Relaxed structures from a DFT study of Tl on Si's site at the quadruple Shockley stacking fault (4,4) on (0001) in SiC (P63mc); 4H polytype

They can include metastable forms, forms that only their symmetry keeps from distorting, and reference structures, such as a clean host or a free molecule. Many lattices were held, and may come from another functional. Learned potentials proposed many of the starting structures, and made any amorphous part.

A periodic cell with the fault and a point defect at one site (144 C, 143 Si and 1 Tl atoms, charge -1), relaxed in r2SCAN:
288
Lattice="9.2277 -5.3276 0 0 10.6552 0 0 0 30.1986" pbc="T T T"
Si 4.614 -2.665 0.012
Si 7.69 -2.665 0.012
Si 0 -0.001 0.011
Si 3.077 -0.001 0.012
Si 6.152 -0.001 0.015
Si 1.539 2.663 0.012
Si 4.614 2.663 0.012
Si 7.69 2.662 0.012
Si 0 5.326 0.012
Si 3.076 5.326 0.015
Si 6.152 5.327 0.012
Si 1.538 7.99 0.012
C 4.614 -2.665 1.906
C 7.69 -2.665 1.905
C 0 -0.001 1.905
C 3.076 -0.001 1.905
C 6.152 -0.001 1.907
C 1.539 2.663 1.905
C 4.614 2.663 1.906
C 7.69 2.662 1.905
C 0 5.326 1.906
C 3.076 5.327 1.907
C 6.152 5.327 1.905
C 1.538 7.99 1.905
Si 6.152 -3.553 2.527
Si 1.538 -0.889 2.526
Si 4.614 -0.889 2.527
Si 7.69 -0.889 2.527
Si 0 1.775 2.526
Si 3.076 1.775 2.527
Si 6.152 1.775 2.527
Si 1.538 4.438 2.527
Si 4.614 4.439 2.527
Si 7.69 4.439 2.526
Si 0 7.102 2.527
Si 3.076 7.103 2.527
C 6.152 -3.553 4.412
C 1.538 -0.889 4.412
C 4.614 -0.889 4.413
C 7.69 -0.889 4.413
C 0 1.775 4.412
C 3.076 1.775 4.412
C 6.152 1.775 4.413
C 1.538 4.439 4.413
C 4.614 4.439 4.413
C 7.69 4.439 4.412
C 0 7.103 4.412
C 3.076 7.103 4.413
Si 7.69 -4.44 5.043
Si 3.076 -1.776 5.043
Si 6.152 -1.777 5.043
Si 1.538 0.887 5.043
Si 4.614 0.887 5.043
Si 7.69 0.887 5.043
Si 0 3.551 5.043
Si 3.076 3.551 5.043
Si 6.152 3.551 5.043
Si 1.538 6.215 5.043
Si 4.614 6.215 5.043
Si 0 8.879 5.043
C 7.69 -4.44 6.933
C 3.076 -1.776 6.933
C 6.152 -1.776 6.933
C 1.538 0.887 6.933
C 4.614 0.888 6.933
C 7.69 0.887 6.933
C 0 3.551 6.933
C 3.077 3.551 6.933
C 6.153 3.551 6.933
C 1.538 6.215 6.933
C 4.614 6.215 6.933
C 0 8.879 6.933
Si 6.152 -3.552 7.559
Si 1.538 -0.888 7.559
Si 4.614 -0.888 7.558
Si 7.69 -0.889 7.558
Si 0 1.775 7.559
Si 3.076 1.775 7.559
Si 6.153 1.776 7.558
Si 1.538 4.439 7.558
Si 4.615 4.439 7.558
Si 7.69 4.439 7.559
Si 0 7.103 7.559
Si 3.076 7.103 7.558
C 6.152 -3.552 9.441
C 1.538 -0.888 9.442
C 4.614 -0.888 9.44
C 7.691 -0.889 9.44
C 0.001 1.775 9.442
C 3.077 1.776 9.441
C 6.153 1.776 9.44
C 1.538 4.439 9.44
C 4.615 4.439 9.44
C 7.69 4.44 9.442
C 0.001 7.103 9.441
C 3.076 7.104 9.44
Si 4.614 -2.664 10.071
Si 7.69 -2.664 10.072
Si 0.001 0 10.073
Si 3.076 0 10.072
Si 6.152 0 10.067
Si 1.538 2.663 10.072
Si 4.615 2.664 10.071
Si 7.69 2.664 10.072
Si 0.001 5.327 10.071
Si 3.076 5.327 10.067
Si 6.152 5.327 10.072
Si 1.538 7.991 10.072
C 6.153 0 11.945
C 3.077 5.328 11.945
C 4.614 -2.663 11.951
C 7.69 -2.664 11.953
C 0.001 0 11.954
C 3.077 0 11.953
C 1.539 2.664 11.953
C 4.615 2.664 11.951
C 7.69 2.664 11.953
C 0.001 5.327 11.951
C 6.152 5.328 11.953
C 1.538 7.991 11.953
Si 7.69 -4.44 12.587
Si 3.076 -1.776 12.585
Si 6.152 -1.773 12.579
Si 1.539 0.888 12.586
Si 4.617 0.887 12.579
Si 7.688 0.886 12.58
Si 0.001 3.551 12.585
Si 3.078 3.554 12.579
Si 6.153 3.552 12.585
Si 1.541 6.213 12.579
Si 4.612 6.215 12.58
Si 0.001 8.879 12.587
C 7.688 -4.438 14.466
C 3.076 -1.776 14.465
C 6.15 -1.771 14.455
C 1.542 0.89 14.465
C 4.621 0.887 14.455
C 7.687 0.882 14.455
C 0.001 3.551 14.465
C 3.08 3.557 14.455
C 6.154 3.552 14.465
C 1.542 6.21 14.455
C 4.608 6.215 14.455
C 0.001 8.876 14.466
Si 6.139 -3.545 15.087
Si 1.538 -0.888 15.107
Si 4.613 -0.885 15.101
Si 7.688 -0.891 15.101
Si 0.001 1.775 15.106
Si 3.09 1.783 15.087
Si 6.156 1.776 15.101
Si 1.541 4.436 15.101
Si 4.616 4.443 15.101
Si 7.691 4.44 15.107
Si 0.001 7.088 15.087
Si 3.073 7.103 15.101
C 6.124 -3.536 16.953
C 1.536 -0.887 16.992
C 4.609 -0.881 16.989
C 7.687 -0.897 16.989
C 0.001 1.772 16.992
C 3.105 1.792 16.953
C 6.162 1.777 16.989
C 1.542 4.431 16.989
C 4.62 4.447 16.989
C 7.693 4.441 16.992
C 0.001 7.071 16.953
C 3.067 7.104 16.989
Si 7.654 -4.419 17.599
Si 3.07 -1.772 17.623
Si 6.141 -1.773 17.62
Si 1.575 0.909 17.599
Si 4.623 0.896 17.62
Si 7.693 0.876 17.62
Si 0.001 3.543 17.623
Si 3.088 3.555 17.62
Si 6.159 3.555 17.623
Si 1.536 6.204 17.62
Si 4.606 6.224 17.62
Si 0.001 8.837 17.599
C 7.467 -4.311 19.415
C 1.762 1.016 19.414
C 0.001 8.621 19.415
C 3.067 -1.771 19.508
C 6.122 -1.748 19.508
C 7.681 0.847 19.508
C 4.654 0.9 19.508
C 0.001 3.54 19.508
C 3.107 3.58 19.508
C 6.162 3.557 19.508
C 1.548 6.174 19.508
C 4.574 6.227 19.508
Si 4.602 -2.657 20.133
Si 7.654 -2.64 20.123
Tl 0 0 20.146
Si 3.115 0.019 20.123
Si 6.152 0 20.134
Si 7.688 2.62 20.123
Si 1.575 2.687 20.124
Si 4.627 2.67 20.133
Si 0 5.313 20.133
Si 3.076 5.327 20.134
Si 6.113 5.347 20.123
Si 1.541 7.947 20.123
C 4.613 -2.664 22.029
C 7.691 -2.665 22.029
C 3.075 -0.001 22.029
C 6.152 0 22.032
C 1.537 2.662 22.029
C 4.615 2.664 22.029
C 7.691 2.664 22.028
C 0 5.326 22.029
C 3.076 5.327 22.032
C 6.153 5.327 22.028
C 1.538 7.992 22.028
C 0 -0.001 22.316
Si 6.154 -3.554 22.65
Si 3.074 1.774 22.65
Si 0 7.105 22.65
Si 1.545 -0.893 22.701
Si 4.612 -0.888 22.652
Si 7.691 -0.891 22.652
Si 0 1.783 22.701
Si 6.154 1.777 22.652
Si 1.538 4.437 22.652
Si 4.616 4.44 22.652
Si 7.683 4.435 22.701
Si 3.075 7.105 22.652
C 6.153 -3.553 24.548
C 4.616 -0.891 24.549
C 7.691 -0.885 24.549
C 3.075 1.774 24.548
C 6.149 1.774 24.549
C 1.537 4.442 24.549
C 4.612 4.436 24.549
C 0 7.104 24.548
C 3.08 7.102 24.549
C 1.561 -0.902 24.591
C 0 1.801 24.591
C 7.667 4.426 24.591
Si 7.69 -4.44 25.184
Si 3.087 -1.783 25.193
Si 6.155 -1.777 25.173
Si 1.538 0.887 25.184
Si 4.613 0.884 25.173
Si 7.689 0.89 25.173
Si 6.141 3.545 25.193
Si 0 3.563 25.193
Si 3.073 3.551 25.173
Si 1.54 6.217 25.173
Si 4.616 6.212 25.173
Si 0 8.878 25.184
C 7.689 -4.44 27.081
C 3.085 -1.782 27.087
C 6.155 -1.777 27.073
C 1.54 0.887 27.081
C 4.613 0.884 27.073
C 7.689 0.889 27.073
C 6.144 3.546 27.087
C 0 3.56 27.087
C 3.074 3.551 27.073
C 1.54 6.217 27.073
C 4.615 6.212 27.073
C 0 8.877 27.081
Si 6.152 -3.553 27.693
Si 1.541 -0.891 27.694
Si 4.618 -0.89 27.696
Si 7.69 -0.885 27.696
Si 0 1.778 27.694
Si 3.076 1.775 27.693
Si 6.149 1.772 27.696
Si 1.539 4.442 27.696
Si 4.611 4.437 27.696
Si 7.687 4.437 27.694
Si 0 7.102 27.693
Si 3.079 7.1 27.696
C 6.151 -3.552 29.583
C 1.539 -0.89 29.584
C 4.616 -0.888 29.585
C 7.689 -0.888 29.585
C 0 1.775 29.584
C 3.077 1.775 29.583
C 6.152 1.773 29.585
C 1.54 4.44 29.585
C 4.612 4.439 29.585
C 7.689 4.438 29.584
C 0 7.101 29.583
C 3.077 7.101 29.585

A periodic cell with the fault and a point defect at one site (144 C, 143 Si and 1 Tl atoms, charge -1), relaxed in r2SCAN:
288
Lattice="9.2277 -5.3276 0 0 10.6552 0 0 0 30.1986" pbc="T T T"
Si 7.684 -2.665 0.005
Si 0.001 0 -0.002
Si 6.15 0 -0.003
Si 9.225 0.005 0.005
Si 7.695 2.662 0.005
Si 3.075 5.325 -0.003
Si 6.154 5.332 0.005
Si 1.534 7.986 0.005
Si 4.617 7.986 0.005
C 3.076 -0.259 1.801
C 1.314 2.792 1.801
C 4.837 2.792 1.801
C 7.649 -2.656 1.898
C 0.008 0.004 1.892
C 6.143 0.004 1.892
C 9.2 0.03 1.898
C 7.73 2.671 1.898
C 3.076 5.317 1.892
C 6.179 5.357 1.898
C 1.525 7.952 1.898
C 4.627 7.952 1.898
Si 6.152 -3.553 2.524
Si 9.19 -3.535 2.509
Si 4.617 -0.931 2.509
Si 7.68 -0.883 2.517
Si 6.19 1.793 2.509
Si 7.699 4.444 2.517
Si 1.503 4.463 2.509
Si 4.648 4.463 2.509
Si 0 7.103 2.524
Si 3.076 7.092 2.517
Si 1.534 9.725 2.509
Tl 3.076 1.775 2.562
C 6.152 -3.552 4.418
C 1.538 -0.887 4.414
C 4.613 -0.887 4.414
C 7.688 -0.888 4.414
C 0.001 1.775 4.414
C 6.15 1.775 4.414
C 1.538 4.438 4.414
C 4.613 4.438 4.414
C 7.691 4.44 4.414
C 0 7.103 4.418
C 3.076 7.101 4.414
C 3.076 1.775 4.723
Si 7.691 -4.439 5.042
Si 3.076 -1.774 5.042
Si 6.149 -1.776 5.042
Si 7.688 0.889 5.042
Si 0.002 3.55 5.043
Si 6.15 3.55 5.043
Si 1.537 6.213 5.042
Si 4.614 6.213 5.042
Si 0.002 8.879 5.042
Si 1.526 0.88 5.098
Si 4.626 0.88 5.098
Si 3.076 3.565 5.098
C 3.076 -1.773 6.947
C 6.154 -1.779 6.944
C 7.693 0.886 6.944
C 0.003 3.549 6.947
C 6.149 3.549 6.947
C 9.225 3.549 6.944
C 1.537 6.218 6.944
C 4.614 6.219 6.944
C 7.686 6.214 6.944
C 1.512 0.872 6.989
C 4.639 0.872 6.989
C 3.076 3.581 6.989
Si 6.152 -3.552 7.562
Si 9.219 -3.554 7.579
Si 4.62 -0.895 7.579
Si 7.691 -0.89 7.563
Si 3.076 1.775 7.56
Si 6.16 1.773 7.579
Si 1.535 4.447 7.579
Si 4.616 4.448 7.579
Si 7.688 4.438 7.563
Si 0 7.103 7.562
Si 3.076 7.105 7.563
Si 1.532 9.76 7.579
C 6.152 -3.552 9.457
C 9.222 -3.549 9.468
C 4.614 -0.895 9.468
C 7.688 -0.888 9.457
C 3.076 1.775 9.46
C 6.157 1.779 9.468
C 1.532 4.443 9.468
C 4.619 4.443 9.468
C 7.691 4.44 9.457
C 0 7.103 9.457
C 3.076 7.101 9.457
C 1.538 9.76 9.468
Si 7.687 -2.662 10.083
Si 0 0 10.082
Si 3.076 -0.001 10.081
Si 6.151 0 10.082
Si 9.224 0.001 10.083
Si 1.537 2.664 10.081
Si 4.614 2.664 10.081
Si 7.693 2.665 10.083
Si 3.076 5.327 10.082
Si 6.155 5.329 10.083
Si 1.538 7.987 10.083
Si 4.613 7.987 10.083
C 7.688 -2.663 11.973
C 0 0 11.973
C 3.076 -0.001 11.972
C 6.152 0 11.973
C 9.226 0.001 11.973
C 1.538 2.664 11.972
C 4.614 2.664 11.973
C 7.692 2.665 11.973
C 3.076 5.327 11.973
C 6.154 5.328 11.973
C 1.538 7.989 11.973
C 4.614 7.989 11.973
Si 7.69 -4.439 12.594
Si 3.076 -1.777 12.593
Si 6.151 -1.776 12.594
Si 1.538 0.888 12.593
Si 4.614 0.888 12.593
Si 7.689 0.889 12.594
Si -0.001 3.552 12.593
Si 3.076 3.551 12.593
Si 6.152 3.552 12.593
Si 1.537 6.214 12.594
Si 4.614 6.214 12.594
Si 0.001 8.879 12.594
C 7.69 -4.439 14.482
C 3.076 -1.776 14.481
C 6.152 -1.775 14.482
C 1.538 0.888 14.481
C 4.614 0.888 14.481
C 7.69 0.888 14.482
C 0 3.552 14.481
C 3.076 3.552 14.481
C 6.152 3.552 14.481
C 1.538 6.215 14.482
C 4.614 6.215 14.482
C 0.001 8.88 14.482
Si 6.152 -3.552 15.11
Si 1.538 -0.888 15.11
Si 4.614 -0.888 15.11
Si 7.69 -0.888 15.11
Si 0 1.776 15.11
Si 3.076 1.776 15.109
Si 6.152 1.776 15.11
Si 1.538 4.44 15.11
Si 4.614 4.44 15.11
Si 7.69 4.44 15.109
Si 0 7.104 15.11
Si 3.076 7.104 15.109
C 6.152 -3.551 17.001
C 1.538 -0.887 17.001
C 4.614 -0.887 17.001
C 7.691 -0.888 17.001
C 0.001 1.776 17.001
C 3.076 1.776 17.001
C 6.152 1.776 17.001
C 1.539 4.44 17.001
C 4.614 4.44 17.001
C 7.69 4.44 17.001
C 0 7.104 17.001
C 3.076 7.104 17.001
Si 7.69 -4.439 17.625
Si 3.076 -1.775 17.625
Si 6.152 -1.775 17.625
Si 1.538 0.889 17.625
Si 4.614 0.889 17.625
Si 7.69 0.888 17.625
Si 0.001 3.552 17.625
Si 3.076 3.552 17.625
Si 6.152 3.552 17.625
Si 1.539 6.216 17.625
Si 4.614 6.216 17.625
Si 0 8.88 17.625
C 7.69 -4.439 19.508
C 3.076 -1.775 19.508
C 6.152 -1.775 19.508
C 1.538 0.889 19.509
C 4.614 0.889 19.509
C 7.69 0.888 19.508
C 0 3.552 19.509
C 3.076 3.552 19.509
C 6.152 3.552 19.509
C 1.538 6.216 19.508
C 4.614 6.216 19.508
C 0 8.88 19.508
Si 4.614 -2.663 20.136
Si 7.69 -2.663 20.136
Si 0 0.001 20.137
Si 3.076 0.001 20.137
Si 6.152 0.001 20.137
Si 1.538 2.664 20.137
Si 4.614 2.664 20.137
Si 7.69 2.664 20.136
Si 0.001 5.328 20.136
Si 3.076 5.328 20.137
Si 6.152 5.328 20.136
Si 1.538 7.992 20.136
C 4.614 -2.663 22.018
C 7.69 -2.664 22.018
C 0 0 22.019
C 3.076 0 22.02
C 6.152 0 22.019
C 1.538 2.664 22.02
C 4.614 2.664 22.02
C 7.689 2.664 22.018
C 0 5.328 22.018
C 3.076 5.328 22.019
C 6.151 5.328 22.018
C 1.538 7.992 22.018
Si 6.152 -3.552 22.646
Si 1.538 -0.888 22.649
Si 4.614 -0.888 22.649
Si 7.69 -0.888 22.647
Si 0 1.776 22.649
Si 3.076 1.776 22.65
Si 6.152 1.776 22.649
Si 1.538 4.44 22.649
Si 4.614 4.44 22.649
Si 7.689 4.44 22.647
Si 0 7.104 22.646
Si 3.076 7.104 22.647
C 6.152 -3.552 24.524
C 1.537 -0.888 24.529
C 4.614 -0.888 24.529
C 7.69 -0.889 24.525
C 0 1.775 24.529
C 3.076 1.776 24.529
C 6.152 1.775 24.529
C 1.538 4.44 24.529
C 4.613 4.44 24.529
C 7.689 4.439 24.525
C 0 7.103 24.524
C 3.076 7.104 24.525
Si 3.076 -1.776 25.164
Si 6.154 -1.777 25.162
Si 1.539 0.888 25.167
Si 4.613 0.888 25.167
Si 7.691 0.886 25.162
Si -0.001 3.552 25.164
Si 3.076 3.551 25.167
Si 6.152 3.552 25.164
Si 9.225 3.551 25.162
Si 1.538 6.218 25.162
Si 4.613 6.218 25.162
Si 7.688 6.214 25.162
C 3.076 -1.775 27.049
C 6.157 -1.778 27.044
C 7.694 0.884 27.044
C 9.222 3.549 27.044
C 0 3.551 27.049
C 6.151 3.551 27.048
C 1.539 6.221 27.044
C 4.613 6.221 27.044
C 7.685 6.212 27.044
C 1.538 0.888 27.052
C 4.614 0.887 27.052
C 3.076 3.552 27.052
Si 6.152 -3.552 27.68
Si 9.221 -3.556 27.675
Si 4.62 -0.892 27.675
Si 7.692 -0.89 27.683
Si 3.076 1.776 27.697
Si 6.158 1.771 27.675
Si 1.538 4.447 27.675
Si 4.613 4.447 27.675
Si 7.687 4.438 27.683
Si 0 7.103 27.68
Si 3.076 7.106 27.683
Si 1.531 9.763 27.674
C 9.212 -3.559 29.543
C 4.627 -0.898 29.543
C 6.167 1.769 29.543
C 1.536 4.456 29.543
C 4.615 4.456 29.543
C 1.524 9.757 29.543
C 6.151 -3.552 29.558
C 7.691 -0.89 29.565
C 3.076 1.775 29.584
C 7.688 4.438 29.565
C 0 7.103 29.558
C 3.075 7.105 29.565
Si 3.076 -0.04 30.18
Si 1.503 2.683 30.18
Si 4.648 2.683 30.18

A periodic cell with the fault and a point defect at one site (144 C, 143 Si and 1 Tl atoms, charge -1), relaxed in r2SCAN:
288
Lattice="9.2277 -5.3276 0 0 10.6552 0 0 0 30.1986" pbc="T T T"
Si 4.628 -2.672 0.002
Tl 0 0 0.013
Si 6.152 0 0.003
Si 4.6 2.656 0.001
Si 0 5.344 0.002
Si 3.076 5.328 0.003
C 4.617 -2.666 1.902
C 7.696 -2.661 1.902
C 3.074 -0.006 1.902
C 6.152 0 1.905
C 1.532 2.666 1.902
C 4.61 2.662 1.902
C 7.685 2.669 1.902
C 0 5.332 1.902
C 3.076 5.328 1.905
C 6.153 5.322 1.902
C 1.543 7.996 1.902
C 0 0 2.184
Si 6.159 -3.555 2.517
Si 4.613 -0.89 2.524
Si 7.692 -0.887 2.524
Si 3.069 1.772 2.517
Si 6.15 1.778 2.524
Si 1.536 4.441 2.524
Si 4.614 4.438 2.524
Si 0 7.112 2.517
Si 3.077 7.105 2.524
Si 1.546 -0.892 2.578
Si 0 1.785 2.577
Si 7.682 4.436 2.578
C 6.155 -3.553 4.417
C 4.617 -0.891 4.421
C 7.692 -0.883 4.421
C 3.073 1.775 4.417
C 6.148 1.776 4.421
C 1.536 4.444 4.421
C 4.611 4.437 4.421
C 0 7.107 4.417
C 3.08 7.103 4.421
C 1.56 -0.9 4.464
C 0 1.802 4.464
C 7.668 4.427 4.464
Si 6.156 -1.776 5.044
Si 4.612 0.885 5.044
Si 7.689 0.892 5.044
Si 3.072 3.552 5.044
Si 1.54 6.219 5.044
Si 4.616 6.213 5.044
Si 7.69 -4.439 5.058
Si 3.087 -1.782 5.065
Si 1.539 0.889 5.058
Si 6.141 3.546 5.066
Si 0 3.565 5.065
Si 0 8.879 5.058
C 6.155 -1.775 6.944
C 4.613 0.886 6.944
C 7.689 0.891 6.945
C 3.074 3.552 6.944
C 1.54 6.219 6.945
C 4.616 6.214 6.944
C 7.689 -4.439 6.954
C 3.085 -1.78 6.959
C 1.539 0.889 6.954
C 6.144 3.547 6.959
C 0 3.562 6.959
C 0 8.879 6.954
Si 6.152 -3.551 7.566
Si 1.541 -0.889 7.568
Si 4.618 -0.889 7.568
Si 7.69 -0.884 7.568
Si 0 1.78 7.567
Si 3.076 1.776 7.566
Si 6.149 1.774 7.568
Si 1.539 4.444 7.568
Si 4.611 4.439 7.568
Si 7.687 4.439 7.568
Si 0 7.104 7.566
Si 3.079 7.102 7.568
C 6.151 -3.55 9.456
C 1.539 -0.888 9.458
C 4.616 -0.887 9.458
C 7.689 -0.886 9.458
C 0.001 1.777 9.458
C 3.078 1.777 9.456
C 6.152 1.775 9.458
C 1.54 4.442 9.458
C 4.613 4.441 9.458
C 7.69 4.44 9.458
C 0.001 7.103 9.456
C 3.077 7.102 9.458
Si 4.614 -2.663 10.079
Si 7.69 -2.663 10.079
Si 0.001 0.001 10.078
Si 3.077 0.001 10.079
Si 6.152 0.001 10.082
Si 1.539 2.665 10.079
Si 4.615 2.665 10.079
Si 7.69 2.664 10.079
Si 0.001 5.328 10.079
Si 3.077 5.328 10.082
Si 6.152 5.329 10.079
Si 1.539 7.991 10.079
C 4.614 -2.663 11.968
C 7.69 -2.663 11.968
C 0.001 0.001 11.967
C 3.077 0.001 11.968
C 6.152 0.001 11.97
C 1.539 2.665 11.968
C 4.615 2.665 11.968
C 7.69 2.664 11.968
C 0.001 5.328 11.968
C 3.076 5.328 11.97
C 6.152 5.329 11.967
C 1.539 7.992 11.967
Si 7.69 -4.439 12.591
Si 3.076 -1.775 12.591
Si 6.152 -1.775 12.591
Si 1.539 0.889 12.591
Si 4.614 0.889 12.591
Si 7.691 0.889 12.591
Si 0.001 3.552 12.591
Si 3.077 3.552 12.591
Si 6.153 3.553 12.591
Si 1.538 6.216 12.592
Si 4.614 6.216 12.591
Si 0.001 8.88 12.591
C 7.69 -4.439 14.477
C 3.076 -1.775 14.477
C 6.152 -1.775 14.477
C 1.538 0.889 14.477
C 4.614 0.889 14.477
C 7.69 0.889 14.477
C 0.001 3.552 14.477
C 3.077 3.552 14.477
C 6.153 3.553 14.477
C 1.538 6.216 14.477
C 4.614 6.216 14.477
C 0.001 8.88 14.477
Si 6.153 -3.551 15.107
Si 1.538 -0.887 15.107
Si 4.614 -0.887 15.107
Si 7.69 -0.887 15.107
Si 0.001 1.776 15.107
Si 3.076 1.776 15.107
Si 6.152 1.777 15.107
Si 1.538 4.44 15.107
Si 4.615 4.44 15.107
Si 7.69 4.44 15.107
Si 0.001 7.104 15.107
Si 3.076 7.104 15.107
C 6.153 -3.551 16.997
C 1.539 -0.887 16.997
C 4.614 -0.888 16.997
C 7.691 -0.887 16.997
C 0.001 1.776 16.997
C 3.076 1.776 16.996
C 6.152 1.776 16.997
C 1.538 4.44 16.997
C 4.614 4.44 16.997
C 7.69 4.44 16.997
C 0.001 7.104 16.997
C 3.077 7.104 16.997
Si 7.691 -4.439 17.624
Si 3.077 -1.775 17.623
Si 6.153 -1.776 17.622
Si 1.538 0.888 17.624
Si 4.614 0.888 17.623
Si 7.691 0.889 17.623
Si 0.001 3.552 17.623
Si 3.076 3.552 17.622
Si 6.152 3.552 17.623
Si 1.538 6.216 17.623
Si 4.615 6.216 17.623
Si 0.001 8.88 17.624
C 7.691 -4.439 19.506
C 3.077 -1.776 19.506
C 6.153 -1.776 19.504
C 1.538 0.888 19.506
C 4.614 0.888 19.504
C 7.691 0.889 19.504
C 0.001 3.552 19.506
C 3.076 3.552 19.504
C 6.152 3.552 19.506
C 1.538 6.217 19.504
C 4.615 6.216 19.504
C 0.001 8.88 19.506
Si 4.615 -2.664 20.135
Si 7.691 -2.664 20.136
Si 0.001 0 20.137
Si 3.076 0 20.136
Si 6.152 0 20.132
Si 1.538 2.664 20.136
Si 4.614 2.664 20.135
Si 7.69 2.664 20.136
Si 0.001 5.329 20.135
Si 3.077 5.328 20.132
Si 6.153 5.328 20.136
Si 1.539 7.992 20.136
C 4.615 -2.664 22.015
C 7.69 -2.663 22.017
C 0.001 0 22.018
C 3.077 0 22.017
C 6.152 0 22.009
C 1.538 2.664 22.017
C 4.614 2.664 22.015
C 7.69 2.664 22.017
C 0.001 5.329 22.015
C 3.076 5.328 22.009
C 6.152 5.328 22.017
C 1.539 7.992 22.017
Si 6.153 -3.552 22.649
Si 4.617 -0.887 22.644
Si 7.688 -0.885 22.644
Si 3.076 1.776 22.649
Si 6.152 1.774 22.644
Si 1.541 4.442 22.644
Si 4.612 4.441 22.644
Si 0.001 7.104 22.649
Si 3.077 7.101 22.644
Si 1.539 -0.888 22.651
Si 0.001 1.776 22.651
Si 7.69 4.44 22.651
C 6.153 -3.552 24.529
C 1.541 -0.889 24.53
C 4.621 -0.887 24.52
C 7.687 -0.882 24.52
C 0 1.779 24.53
C 3.075 1.776 24.529
C 6.149 1.771 24.52
C 1.542 4.445 24.52
C 4.608 4.44 24.52
C 7.687 4.438 24.53
C 0 7.105 24.529
C 3.079 7.098 24.52
Si 7.69 -4.439 25.171
Si 3.089 -1.783 25.151
Si 6.156 -1.776 25.165
Si 1.538 0.888 25.171
Si 4.612 0.885 25.165
Si 7.688 0.892 25.165
Si 6.139 3.545 25.151
Si 0 3.567 25.151
Si 3.073 3.552 25.165
Si 1.54 6.219 25.165
Si 4.616 6.213 25.165
Si 0 8.88 25.171
C 3.104 -1.792 27.017
C 6.124 3.536 27.017
C 0 3.585 27.017
C 7.693 -4.441 27.056
C 6.162 -1.777 27.053
C 1.536 0.887 27.056
C 4.608 0.881 27.053
C 7.686 0.897 27.053
C 3.067 3.551 27.053
C 1.542 6.225 27.053
C 4.62 6.208 27.053
C 0 8.883 27.056
Si 6.16 -3.556 27.689
Si 1.574 -0.908 27.663
Si 4.623 -0.896 27.684
Si 7.693 -0.876 27.684
Si 0 1.817 27.663
Si 3.069 1.772 27.688
Si 6.14 1.773 27.684
Si 4.606 4.431 27.684
Si 7.655 4.42 27.663
Si 1.535 4.452 27.684
Si 0 7.113 27.689
Si 3.088 7.101 27.684
C 1.762 -1.017 29.477
C 0 2.035 29.477
C 7.466 4.311 29.477
C 6.164 -3.558 29.574
C 4.656 -0.901 29.571
C 7.681 -0.845 29.571
C 6.12 1.747 29.571
C 3.064 1.769 29.574
C 4.572 4.426 29.571
C 1.547 4.483 29.571
C 0 7.118 29.574
C 3.108 7.075 29.571
Si 7.692 -2.618 30.192
Si 3.115 -0.025 30.191
Si 7.649 2.643 30.191
Si 1.536 2.71 30.191
Si 6.113 5.303 30.191
Si 1.579 7.971 30.191
